Relaxed surfaces of Ir6Pt2B8Br2I (P-1)

Miller indices refer to the conventional cell with roughly a = 7.7 Å, b = 7.8 Å, c = 12.2 Å, alpha = 94.9°, beta = 88.3°, gamma = 90.0°. A slab's termination, or an adsorbate's site, needn't be the most stable one. Unless it was free, the lattice is the bulk crystal's, which may come from another functional.

A (001) slab (16 B, 4 Br, 2 I, 12 Ir and 4 Pt atoms), relaxed in r2SCAN:
38
Lattice="7.7736 0 0 -0.0006 7.7722 0 0 0 23.5694" pbc="T T F"
I 3.877 6.559 7.168
Br 4.576 2.704 7.299
Br 0.683 2.714 7.364
B 0.641 2.69 9.307
B 4.522 2.696 9.258
B 4.5 6.553 9.273
B 0.616 6.564 9.756
Ir 4.523 0.74 10.155
Ir 6.478 2.69 10.248
Ir 4.524 4.624 10.204
Pt 0.633 0.764 10.301
Ir 2.568 2.683 10.256
Pt 0.632 4.601 10.327
Ir 2.587 6.565 10.283
Ir 6.445 6.565 10.29
B 6.336 0.765 11.129
B 2.711 0.757 11.169
B 2.695 4.604 11.189
B 6.338 4.605 11.196
B 2.466 2.692 12.381
B 6.596 2.691 12.374
B 2.45 6.539 12.4
B 6.598 6.531 12.441
Pt 4.529 2.695 13.243
Ir 2.573 0.731 13.286
Ir 6.489 0.73 13.279
Ir 2.592 4.612 13.313
Ir 6.456 4.605 13.321
Pt 4.528 6.532 13.269
Ir 0.637 2.672 13.366
Ir 0.637 6.556 13.415
B 4.544 0.731 13.813
B 0.66 0.743 14.296
B 0.638 4.6 14.312
B 4.52 4.605 14.263
Br 4.477 4.582 16.206
Br 0.584 4.591 16.271
I 1.283 0.737 16.401
